Relaxed structures: amorphous SiO2/HfO2 with an oxide layer of 75% Ce and 25% Nd

Each slab has the added oxide between SiO2 below and HfO2 above. Learned potentials melted, quenched and relaxed it. DFT then relaxed only its middle, for up to 12 steps.

A slab (Ce6Hf24Nd2O111Si24), relaxed in r2SCAN:
167
Lattice="10.5 0 0 0 10.5 0 0 0 29" pbc="T T F"
O 7.79 6.24 5.016
O 10.41 6.859 5.006
O 4.939 6.402 5.067
O 6.233 4.165 5.241
O 9.533 4.225 5.346
O 2.525 7.428 5.391
O 0.733 9.463 5.377
O 2.498 0.951 5.556
O 7.831 2.153 5.638
Si 6.339 5.727 5.571
Si 9.263 5.832 5.598
O 10.414 1.648 5.662
Si 0.988 7.881 5.726
O 5.089 1.95 5.8
Si 1.001 0.464 6.004
Si 6.422 2.822 6.108
Si 9.294 2.764 6.072
Si 3.802 6.824 6.183
Si 3.625 1.691 6.467
O 2.949 3.075 6.954
O 4.55 7.909 7.148
O 3.467 5.588 7.216
O 6.349 5.993 7.177
O 9.305 6.053 7.222
O 0.857 7.606 7.328
O 0.977 0.293 7.609
O 1.061 4.887 7.565
O 3.947 0.714 7.701
O 9.174 3.035 7.695
O 6.599 3.22 7.695
O 7.126 8.416 7.652
Si 2.572 4.368 7.828
Si 5.906 7.375 7.883
Si 0.24 6.236 7.958
O 9.079 9.995 8.341
O 6.504 0.295 8.446
Si 7.905 3.385 8.672
Si 7.565 9.588 8.671
Si 4.954 0.459 8.928
Si 0.11 10.279 8.882
O 2.818 4.247 9.414
O 5.455 7.153 9.416
O 7.933 4.779 9.522
O 0.049 6.306 9.523
O 0.779 8.972 9.587
O 4.423 9.595 9.569
O 7.847 2.268 9.859
O 4.74 1.643 10.028
O 0.311 0.882 10.078
O 2.954 7.581 10.239
O 7.498 9.051 10.177
Si 4.502 8.152 10.261
Si 1.674 8.406 10.794
Si 2.501 4.247 10.981
Si 7.737 5.043 11.118
Si 0.04 6.049 11.089
O 1.013 4.767 11.391
Si 4.288 2.046 11.526
Si 7.98 2.204 11.488
O 2.762 2.74 11.529
O 6.292 5.696 11.467
O 9.013 5.948 11.613
Si 10.472 0.87 11.672
O 0.723 7.379 11.724
O 3.544 5.245 11.802
O 5.02 8.371 11.769
O 9.552 2.155 11.874
O 2.14 9.463 11.912
O 5.214 3.303 11.999
O 7.723 3.724 12.034
O 9.772 9.939 12.058
O 7.207 0.988 12.156
Si 5.119 4.897 12.265
Nd 7.455 9.245 12.347
O 4.351 0.833 12.56
O 0.964 1.007 12.973
Ce 3.966 9.414 13.471
O 5.131 5.328 13.804
Ce 0.596 9.283 13.761
O 2.298 7.827 14.03
O 5.847 8.451 14.145
Ce 2.734 5.689 14.322
O 9.135 8.546 14.258
O 1.087 4.47 14.515
Ce 1.708 2.388 14.633
O 3.443 3.507 14.73
O 2.717 0.41 14.849
Nd 5.59 3.946 15.697
O 3.982 9.079 15.891
O 10.436 10.309 15.912
Hf 5.663 7.989 16.02
O 7.41 2.428 16.214
O 3.873 6.014 16.166
Hf 9.144 8.749 16.253
O 7.156 9.255 16.334
O 6.663 6.214 16.372
O 0.21 7.416 16.381
O 4.848 1.747 16.62
Hf 3.436 0.316 16.769
O 1.708 1.781 16.879
Ce 6.824 0.915 17.322
Hf 0.334 0.623 17.835
O 8.634 7.484 17.9
O 5.372 4.535 18.041
O 1.938 4.614 17.958
Ce 0.143 6.176 18.036
O 1.941 9.98 18.008
O 5.133 10.027 17.951
O 8.991 10.138 17.972
O 8.714 4.81 18.095
Hf 3.64 5.848 18.132
O 5.145 7.283 18.321
Hf 7.066 6.096 18.365
O 2.3 7.207 18.628
O 10.481 2.337 18.994
O 7.053 2.363 19.204
O 3.539 2.319 19.427
Hf 1.816 3.395 19.505
Hf 5.256 3.322 19.64
Hf 8.782 3.508 19.574
Hf 8.78 8.799 19.57
Hf 5.462 8.913 19.586
O 10.489 7.631 19.685
Hf 1.749 8.816 19.651
O 7.119 7.56 19.822
O 3.625 4.831 20.036
O 0.132 10.149 19.981
O 7.081 10.085 20.021
O 0.091 4.682 20.053
O 7.054 4.777 20.088
O 3.591 9.598 20.142
O 1.833 3.598 21.703
O 5.331 3.597 21.703
O 8.832 3.597 21.704
O 1.83 8.848 21.704
O 5.332 8.848 21.706
O 8.832 8.848 21.706
O 1.833 0.873 21.899
O 5.335 0.872 21.898
O 8.832 0.872 21.903
O 1.835 6.123 21.896
O 5.332 6.122 21.899
O 8.833 6.121 21.902
Hf 0.084 5.009 22.187
Hf 3.583 5.008 22.188
Hf 7.081 5.009 22.188
Hf 0.083 10.258 22.19
Hf 3.583 10.26 22.188
Hf 7.082 10.258 22.192
Hf 1.834 2.345 23.286
Hf 5.333 2.343 23.286
Hf 8.833 2.344 23.288
Hf 1.834 7.593 23.286
Hf 5.332 7.593 23.288
Hf 8.834 7.593 23.288
O 0.083 1.196 23.713
O 3.584 1.196 23.712
O 7.082 1.196 23.717
O 0.083 3.635 23.657
O 3.582 3.637 23.659
O 7.079 3.635 23.658
O 0.086 6.444 23.712
O 3.583 6.446 23.715
O 7.081 6.447 23.712
O 0.083 8.883 23.661
O 3.579 8.887 23.658
O 7.082 8.886 23.664

A slab (Ce6Hf24Nd2O111Si24), relaxed in r2SCAN:
167
Lattice="10.5 0 0 0 10.5 0 0 0 29" pbc="T T F"
O 7.074 5.351 5.127
O 8.519 3.264 5.198
O 4.987 6.878 5.287
O 9.658 9.838 5.318
O 0.181 1.954 5.466
O 0.359 4.674 5.479
O 10.15 7.222 5.49
O 5.812 2.971 5.565
O 3.707 4.437 5.602
O 2.232 6.563 5.557
O 7.643 7.976 5.567
Si 7.146 3.866 5.795
Si 6.57 6.749 5.777
Si 9.993 3.36 5.889
Si 3.713 6.039 5.95
Si 9.18 8.419 5.994
Si 0.029 0.477 6.118
Si 0.732 6.16 6.058
O 3.584 1.677 6.21
Si 4.358 3.107 6.299
O 1.559 10.446 6.326
Si 2.772 0.63 7.168
O 7.267 3.893 7.42
O 6.54 6.491 7.366
O 9.819 3.483 7.501
O 9.779 0.637 7.562
O 3.912 6.239 7.554
O 9.44 8.628 7.613
O 0.684 6.24 7.688
O 3.672 9.899 7.77
O 4.418 3.445 7.869
O 2.139 1.494 8.397
Si 8.556 4.02 8.375
Si 5.299 6.483 8.377
Si 9.726 9.904 8.639
O 8.817 5.601 8.698
Si 10.371 5.989 9.056
O 5.176 7.942 9.066
Si 3.992 9.05 9.112
Si 4.674 3.907 9.412
O 5.564 5.283 9.403
O 0.635 10.057 9.434
O 8.472 9.985 9.648
Si 1.405 0.962 9.759
O 8.62 3.233 9.782
O 2.722 8.28 9.764
O 0.366 4.66 9.872
O 0.212 7.271 10.015
O 4.646 10.158 10.098
O 0.391 2.043 10.341
O 5.508 2.801 10.275
O 3.357 4.296 10.266
Si 10.071 3.403 10.533
Si 1.634 7.615 10.784
O 2.477 0.709 10.944
O 7.644 7.756 10.976
Si 8.034 9.352 11.095
Si 3.913 0.138 11.433
O 2.075 6.203 11.443
Si 3.348 4.983 11.807
O 6.642 9.856 11.836
Si 5.462 2.678 11.909
O 4.465 6.219 12.012
O 1.341 8.598 12.036
O 9.898 3.724 12.103
O 9.228 9.736 12.138
Ce 5.829 7.816 12.185
O 4.565 1.324 12.302
O 3.772 9.349 12.43
O 4.487 3.801 12.535
O 6.856 2.518 12.666
O 2.188 4.275 12.803
Si 2.294 9.217 13.244
Ce 0.368 5.529 13.259
O 1.791 0.177 13.685
Ce 8.72 2.738 13.828
O 7.406 7.659 13.786
Nd 2.651 2.298 13.978
Ce 9.265 9.206 14.177
O 10.324 7.363 14.277
O 2.475 8.124 14.403
O 9.463 4.511 14.56
O 9.187 0.82 14.813
O 4.387 0.235 15.201
O 1.283 5.38 15.173
O 5.274 7.806 15.227
O 0.863 2.524 15.343
Si 6.884 7.553 15.338
O 7.331 3.03 15.451
Ce 5.665 1.815 15.706
O 3.913 3.097 15.759
O 7.475 9.01 15.945
O 0.164 9.392 15.929
O 7.427 6.304 16.093
Ce 1.305 7.465 16.106
Hf 0.068 0.919 16.443
Hf 4.705 9.212 16.506
Hf 0.622 4.157 16.734
O 2.9 8.825 17.09
O 9.722 2.717 17.349
Nd 7.561 4.438 17.325
O 2.337 5.644 17.385
O 5.804 0.309 17.494
O 9.76 5.5 17.507
O 5.716 2.878 17.594
O 9.064 0.348 17.722
O 1.676 0.616 17.704
Hf 3.934 3.972 17.73
O 5.309 5.483 17.667
O 1.964 3.311 17.963
Hf 7.573 9.49 18.02
O 5.842 8.273 18.073
O 0.914 7.721 18.633
O 8.716 8.235 18.845
Hf 2.178 9.352 18.973
Hf 5.758 1.556 19.249
Hf 9.338 6.472 19.248
Hf 5.398 6.671 19.227
Hf 9.18 1.655 19.329
O 3.971 2.578 19.304
Hf 2.158 6.238 19.307
Hf 2.012 1.796 19.382
O 7.479 2.675 19.354
O 3.547 7.743 19.435
O 7.425 5.724 19.505
O 3.65 0.047 19.72
O 7.295 0.083 19.742
O 3.893 5.192 19.736
O 0.286 2.599 19.847
O 0.632 10.443 19.835
O 0.436 5.358 19.875
O 2.135 1.244 21.421
O 5.64 1.24 21.42
O 9.138 1.243 21.424
O 2.135 6.494 21.422
O 5.64 6.491 21.418
O 9.141 6.492 21.418
O 2.139 3.965 21.617
O 5.638 3.963 21.611
O 9.139 3.964 21.619
O 2.138 9.216 21.619
O 5.639 9.213 21.614
O 9.138 9.215 21.614
Hf 0.389 5.08 21.906
Hf 3.889 5.079 21.902
Hf 7.389 5.078 21.9
Hf 0.387 10.33 21.906
Hf 3.889 10.328 21.903
Hf 7.389 10.33 21.904
Hf 2.138 2.492 23.006
Hf 5.638 2.493 23.003
Hf 9.138 2.492 23.01
Hf 2.137 7.743 23.007
Hf 5.639 7.741 23.003
Hf 9.137 7.742 23.004
O 0.388 1.198 23.381
O 3.888 1.196 23.375
O 7.389 1.197 23.38
O 0.389 3.64 23.433
O 3.889 3.638 23.429
O 7.385 3.64 23.431
O 0.386 6.447 23.381
O 3.89 6.445 23.376
O 7.389 6.447 23.373
O 0.385 8.89 23.431
O 3.889 8.887 23.43
O 7.387 8.889 23.431

A slab (Ce6Hf24Nd2O111Si24), relaxed in r2SCAN:
167
Lattice="10.5 0 0 0 10.5 0 0 0 30" pbc="T T F"
O 1.726 0.815 5.464
O 8.563 4.352 5.518
O 8.873 7.211 5.597
O 9.904 9.843 5.585
O 4.494 1.259 5.663
O 7.326 1.817 5.788
O 9.898 2.016 5.822
O 2.766 3.223 5.845
Si 0.227 0.651 6.126
O 5.592 3.574 6.069
O 6.58 5.995 6.126
Si 2.967 1.622 6.156
Si 8.563 2.838 6.203
Si 8.208 5.837 6.174
Si 5.797 2.002 6.331
O 1.761 5.754 6.35
Si 9.53 8.482 6.413
Si 2.728 4.519 6.799
Si 5.654 4.928 6.935
O 0.451 7.987 6.967
O 4.114 5.325 7.06
Si 1.43 6.865 7.501
O 8.553 8.902 7.626
O 0.432 0.506 7.742
O 8.64 5.703 7.744
O 2.876 1.287 7.75
O 8.455 3.114 7.817
O 5.712 1.647 7.902
O 2.737 7.598 8.131
O 2.188 3.916 8.214
O 6.353 4.644 8.381
Si 7.969 4.474 8.591
Si 1.719 0.686 8.725
O 0.811 6.047 8.753
O 6.681 10.021 9.044
Si 8.082 9.222 9.124
O 2.438 9.863 9.215
Si 6.075 0.986 9.306
Si 1.711 4.861 9.442
Si 2.635 8.334 9.6
O 7.992 7.872 10.007
O 1.392 1.4 10.131
O 3.151 5.296 10.081
O 8.938 10.311 10.1
O 4.749 1.049 10.215
O 7.191 1.783 10.166
O 8.251 4.598 10.157
O 1.188 8.012 10.365
O 0.891 4.158 10.607
O 3.857 8.121 10.579
O 9.543 2.377 10.876
O 5.754 5.035 10.876
Si 8.482 1.163 10.96
Si 4.196 4.778 11.179
Si 7.273 4.863 11.428
O 3.966 3.212 11.593
Si 8 7.797 11.646
Si 1.539 0.893 11.688
Si 4.348 1.613 11.672
Si 0.092 3.277 11.698
Si 0.606 8.407 11.806
O 3.078 0.717 12.099
O 7.74 6.249 12.114
O 9.546 8.052 12.14
O 0.801 10.003 12.063
O 6.878 8.674 12.337
O 0.99 2.181 12.509
O 7.362 3.728 12.547
O 3.924 5.708 12.492
O 8.174 1.006 12.552
Nd 4.712 8.075 12.601
O 5.43 1.313 12.808
O 10.122 4.368 12.818
O 1.326 7.389 12.869
Hf 6.955 2.174 13.638
Ce 0.315 5.952 14.027
O 3.441 8.948 14.217
Hf 4.029 4.968 14.341
O 5.375 3.566 14.422
O 2.023 4.81 14.682
O 4.983 6.657 14.783
Si 2.586 8.659 15.491
O 1.417 7.466 15.551
O 7.227 2.147 15.722
O 1.625 9.929 15.936
O 4.482 1.544 16.188
O 10.11 5.189 16.338
O 1.406 2.438 16.382
Hf 5.584 3.182 16.486
O 4.104 4.793 16.457
O 6.832 5.037 16.765
Ce 5.247 6.692 16.903
O 3.504 8.413 16.875
Ce 1.694 4.284 16.973
Ce 2.842 0.954 17.209
Ce 0.197 8.593 17.199
O 8.88 7.396 17.481
Hf 8.617 5.373 17.669
O 9.114 9.871 17.688
Nd 8.032 1.37 17.894
O 3.263 2.985 18.22
O 6.147 2.739 18.378
O 8.746 3.498 18.48
O 1.434 7.159 18.571
O 1.432 9.966 18.614
O 6.755 6.913 18.705
O 4.183 6.755 18.805
O 6.729 10.119 18.855
O 3.974 10.331 18.862
O 1.003 3.525 18.997
Hf 3.095 8.504 19.103
Hf 7.991 8.556 19.064
O 9.567 5.679 19.583
O 9.612 1.226 19.827
O 9.819 8.587 20.002
Hf 2.834 3.278 20.136
Hf 5.38 0.009 20.331
Hf 5.923 3.26 20.321
Ce 9.91 3.398 20.291
O 4.388 4.63 20.331
Hf 0.537 6.792 20.321
Hf 0.471 10.389 20.336
Hf 5.571 6.668 20.369
O 4.367 1.888 20.515
O 4.541 8.541 20.548
O 6.923 1.53 20.845
O 1.653 1.57 20.826
O 6.935 5.007 20.829
O 1.788 8.535 20.817
O 1.621 5.054 20.866
O 7.058 8.322 20.854
O 0.472 3.275 22.473
O 5.722 3.275 22.479
O 0.47 6.777 22.475
O 5.72 6.778 22.48
O 0.47 10.275 22.474
O 5.719 10.276 22.48
O 3.001 3.276 22.673
O 8.249 3.277 22.677
O 2.999 6.776 22.674
O 8.247 6.779 22.677
O 2.998 10.277 22.674
O 8.247 10.277 22.677
Hf 1.887 1.527 22.957
Hf 7.136 1.528 22.965
Hf 1.888 5.025 22.958
Hf 7.138 5.027 22.963
Hf 1.886 8.526 22.958
Hf 7.134 8.528 22.967
Hf 4.473 3.275 24.064
Hf 9.725 3.276 24.061
Hf 4.471 6.775 24.064
Hf 9.723 6.777 24.061
Hf 4.47 10.276 24.064
Hf 9.723 10.276 24.061
O 0.518 1.527 24.429
O 5.767 1.526 24.437
O 0.519 5.024 24.429
O 5.767 5.026 24.434
O 0.518 8.527 24.432
O 5.766 8.526 24.439
O 3.325 1.527 24.487
O 8.578 1.527 24.49
O 3.327 5.026 24.488
O 8.579 5.029 24.489
O 3.325 8.526 24.486
O 8.578 8.528 24.49

A slab (Ce6Hf24Nd2O111Si24), relaxed in r2SCAN:
167
Lattice="10.5 0 0 0 10.5 0 0 0 29" pbc="T T F"
O 9.453 1.031 5.061
O 2.692 1.472 5.073
O 0.976 9.902 5.053
O 3.424 9.337 5.246
O 3.265 4.152 5.295
O 4.354 6.725 5.319
O 9.105 8.671 5.259
O 8.498 3.562 5.442
Si 9.963 10.041 5.572
O 0.69 3.065 5.691
O 5.934 4.643 5.731
Si 2.359 10.477 5.668
Si 2.338 2.895 5.823
O 8.193 6.123 5.786
Si 9.647 2.476 5.856
Si 4.397 5.188 5.934
Si 4.208 8.184 6.066
Si 7.524 4.675 6.17
O 5.645 8.907 6.344
Si 8.807 7.499 6.392
O 9.979 10.101 7.194
O 2.252 0.192 7.3
O 10.143 7.243 7.256
O 9.347 2.107 7.419
O 2.799 2.696 7.38
O 3.351 7.867 7.419
O 7.481 0.161 7.546
O 3.961 5.355 7.502
O 7.769 8.031 7.499
Si 6.704 9.219 7.529
O 7.533 4.379 7.757
Si 9.003 0.622 7.976
Si 2.952 1.328 8.244
Si 3.072 6.487 8.254
O 1.5 6.109 8.387
O 4.458 0.77 8.508
Si 0.127 6.826 8.707
O 5.812 9.099 8.894
Si 8.158 4.824 9.228
O 9.558 5.728 9.244
O 9.592 0.594 9.463
O 1.824 1.538 9.453
O 0.626 8.133 9.565
Si 4.717 10.053 9.607
O 3.58 6.613 9.784
O 3.204 9.443 9.819
O 8.44 3.457 10.065
O 7.156 5.748 10.069
Si 0.468 1.034 10.231
Si 1.736 8.967 10.438
O 5.406 0.034 10.988
O 0.95 10.224 11.026
O 10.349 2.146 11.255
Si 3.53 7.045 11.339
O 7.665 1.339 11.404
Si 8.702 2.607 11.439
O 2.236 8.01 11.634
O 4.951 7.569 11.861
Si 6.68 0.199 11.999
Ce 6.867 6.398 12.069
O 7.514 9.278 12.215
O 2.996 5.819 12.314
O 5.467 4.725 12.351
O 9.797 8.013 12.628
O 8.702 3.423 12.824
Si 4.148 5.054 13.191
Si 8.844 9.143 13.209
O 1.833 1.217 13.286
O 6.124 0.605 13.451
Ce 0.806 2.859 13.531
O 9.376 0.119 13.585
O 3.256 3.807 13.732
O 7.917 5.94 13.741
Nd 0.876 6.92 13.797
O 0.209 4.738 14.108
O 4.598 5.956 14.503
O 2.469 8.337 14.574
O 8.365 8.637 14.746
Si 5.595 0.309 14.953
Nd 2.558 0.159 15.083
Ce 8.493 4.341 15.117
O 4.652 9.475 15.095
O 9.785 2.392 15.187
O 4.581 1.547 15.303
Hf 3.864 7.585 15.635
Ce 9.174 0.476 15.755
Ce 3.76 3.659 15.819
O 9.87 6.735 15.81
O 1.95 2.615 15.877
O 7.054 2.975 15.925
O 2.468 6.048 15.891
O 6.837 10.429 15.909
Si 8.492 7.563 15.952
O 0.591 9.893 16.038
O 7.328 6.465 16.166
O 8.289 8.463 17.371
O 5.265 4.485 17.533
O 5.443 7.905 17.506
O 2.833 8.216 17.477
O 0.012 4.246 17.579
Ce 1.208 6.157 17.629
O 2.625 0.874 17.73
O 0.035 1.033 17.774
O 5.417 0.995 17.824
O 7.956 1.014 17.804
O 2.71 4.194 17.769
Hf 6.631 2.697 17.941
O 7.827 4.46 17.882
Hf 6.531 9.782 17.942
Hf 1.281 2.655 18.012
Hf 6.488 6.094 18.002
O 0.249 8.023 17.973
Hf 1.215 9.775 18.071
Hf 3.917 7.964 19.246
Hf 3.956 0.964 19.275
Hf 9.247 4.405 19.287
Hf 3.933 4.463 19.332
Hf 9.225 8.019 19.314
Hf 9.206 1.024 19.372
O 5.062 2.788 19.441
O 10.196 6.155 19.446
O 5.049 9.657 19.41
O 5.017 6.208 19.45
O 10.362 2.727 19.607
O 2.514 6.262 19.63
O 7.685 6.478 19.599
O 10.3 9.794 19.602
O 2.503 2.661 19.726
O 7.782 2.691 19.731
O 2.525 9.666 19.727
O 7.733 9.668 19.662
O 3.631 0.983 21.389
O 8.881 0.983 21.39
O 3.63 4.477 21.387
O 8.88 4.479 21.391
O 3.629 7.982 21.384
O 8.878 7.981 21.389
O 1.103 0.986 21.585
O 6.353 0.978 21.578
O 1.101 4.481 21.582
O 6.352 4.475 21.583
O 1.101 7.982 21.584
O 6.351 7.977 21.581
Hf 2.22 2.734 21.873
Hf 7.47 2.728 21.871
Hf 2.215 6.231 21.868
Hf 7.466 6.227 21.872
Hf 2.217 9.733 21.87
Hf 7.468 9.729 21.871
Hf 4.885 0.977 22.972
Hf 10.133 0.982 22.976
Hf 4.881 4.475 22.972
Hf 10.133 4.48 22.975
Hf 4.879 7.976 22.969
Hf 10.13 7.98 22.974
O 3.589 2.731 23.348
O 8.839 2.731 23.348
O 3.585 6.232 23.339
O 8.835 6.234 23.347
O 3.587 9.728 23.343
O 8.836 9.731 23.346
O 0.781 2.734 23.401
O 6.031 2.724 23.397
O 0.777 6.23 23.397
O 6.026 6.225 23.396
O 0.778 9.733 23.396
O 6.029 9.727 23.393

A slab (Ce6Hf24Nd2O111Si24), relaxed in r2SCAN:
167
Lattice="10.5 0 0 0 10.5 0 0 0 30" pbc="T T F"
O 9.097 1.572 5.473
O 8.231 4.339 5.562
O 7.171 6.848 5.564
O 8.261 9.441 5.619
O 0.413 10.182 5.863
Si 9.341 0.075 6.125
O 5.529 4.785 6.234
Si 7.1 5.345 6.244
O 3.192 10.084 6.215
Si 8.939 3.014 6.265
Si 7.196 8.347 6.251
O 5.653 8.899 6.269
O 5.599 0.946 6.448
O 2.897 3.779 6.687
O 10.487 3.394 6.776
Si 4.717 10.113 6.834
Si 1.708 10.411 6.846
O 1.726 1.472 7.285
O 7.702 2.66 7.289
Si 4.393 4.19 7.292
Si 1.526 3.075 7.35
Si 6.295 1.896 7.586
O 9.164 0.213 7.742
O 7.541 5.536 7.803
O 7.702 8.119 7.781
O 5.116 2.912 7.988
O 1.435 9.415 8.103
O 4.487 10.1 8.444
O 4.138 5.215 8.525
Si 7.386 6.855 8.747
O 6.744 0.899 8.777
O 1.603 3.578 8.883
Si 8.28 0.438 9.063
O 5.848 6.997 9.246
Si 1.571 9.194 9.714
Si 4.873 5.788 9.814
O 9.002 1.676 9.888
O 1.657 7.599 9.867
O 8.354 6.602 10
Si 4.383 10.498 9.986
O 4.569 1.601 10.136
O 8.094 9.752 10.175
O 5.533 4.397 10.435
O 2.916 9.881 10.407
Si 1.72 3.772 10.486
O 5.515 9.56 10.643
O 0.338 9.779 10.599
O 3.754 6.353 10.794
Si 4.73 3.034 10.924
O 1.337 5.285 10.955
O 0.671 2.72 11.103
O 3.183 3.471 11.103
Si 2.195 6.684 11.102
Si 9.63 2.231 11.276
Si 6.96 9.542 11.314
Ce 8.751 5.783 11.988
O 8.876 3.413 12.07
O 7.205 8.17 12.15
O 5.626 2.609 12.222
Si 0.113 10.052 12.219
O 9.757 0.991 12.359
O 6.949 0.24 12.463
O 4.293 0.368 12.513
O 2.025 7.529 12.464
O 4.667 7.811 12.804
Si 5.623 1.125 12.942
O 1.515 10.28 12.916
Hf 3.234 9.237 13.004
O 6.725 5.881 13.053
O 9.756 8.978 13.063
O 10.191 6.02 13.209
Si 6.116 7.385 13.204
O 5.696 1.463 14.495
O 4.445 4.333 14.495
Ce 9.984 2.521 14.589
O 6.389 8.109 14.611
Ce 8.096 9.37 14.64
Ce 6.332 3.824 14.703
Ce 0.713 7.364 14.82
O 3.326 9.804 14.84
O 8.724 4.25 15.025
O 1.336 2.346 15.094
O 8.94 7.533 15.33
O 8.679 0.985 15.422
O 2.748 7.265 15.513
Nd 3.621 1.599 15.669
O 6.597 5.512 15.973
O 0.888 9.117 16.108
Hf 8.585 5.741 16.395
O 0.214 5.885 16.44
Nd 4.207 5.66 16.515
O 7.249 9.928 16.645
O 7.246 2.522 16.714
Hf 3.008 9.016 16.684
O 4.724 3.218 16.773
Si 7.778 1.004 16.966
O 4.518 10.441 17.019
O 4.39 7.923 17.725
O 2.197 0.349 17.914
O 9.125 0.826 17.894
O 2.62 5.148 18.015
O 9.653 7.761 18.133
O 8.622 4.885 18.154
Ce 0.286 9.73 18.243
O 1.873 7.943 18.282
Hf 5.815 9.446 18.271
O 6.711 0.931 18.41
Hf 5.895 2.956 18.403
O 5.725 4.982 18.461
Hf 0.653 6.204 18.487
O 6.848 7.524 18.477
O 0.585 4.312 19.215
O 4.124 2.584 19.335
Si 6.075 6.299 19.297
O 4.37 9.741 19.695
Hf 3.013 0.829 19.793
Hf 2.557 4.184 19.758
Hf 8.295 0.953 19.896
Hf 3.196 7.949 19.871
Hf 8.524 7.855 19.862
Hf 9.14 4.274 20.012
O 9.554 9.673 19.99
O 9.605 2.362 20.122
O 4.735 6.694 20.056
O 7.061 2.755 20.201
O 9.839 6.287 20.172
O 7.064 9.527 20.18
O 2.018 6.204 20.306
O 1.851 9.643 20.314
O 1.841 2.396 20.374
O 7.255 6.04 20.379
O 3.027 0.855 21.974
O 8.279 0.863 21.98
O 3.029 4.359 21.975
O 8.279 4.353 21.98
O 3.029 7.857 21.979
O 8.278 7.857 21.979
O 0.5 0.857 22.169
O 5.751 0.858 22.169
O 0.501 4.358 22.171
O 5.751 4.356 22.173
O 0.5 7.858 22.173
O 5.752 7.856 22.174
Hf 1.616 2.608 22.455
Hf 6.869 2.607 22.465
Hf 1.617 6.108 22.461
Hf 6.866 6.106 22.463
Hf 1.616 9.607 22.459
Hf 6.866 9.608 22.461
Hf 4.279 0.856 23.559
Hf 9.532 0.857 23.564
Hf 4.279 4.355 23.561
Hf 9.532 4.356 23.564
Hf 4.28 7.856 23.562
Hf 9.531 7.857 23.563
O 2.986 2.608 23.929
O 8.236 2.61 23.943
O 2.986 6.107 23.936
O 8.236 6.108 23.936
O 2.986 9.611 23.934
O 8.236 9.611 23.934
O 0.18 2.606 23.984
O 5.427 2.605 23.988
O 0.178 6.107 23.987
O 5.427 6.105 23.987
O 0.178 9.607 23.987
O 5.426 9.606 23.985
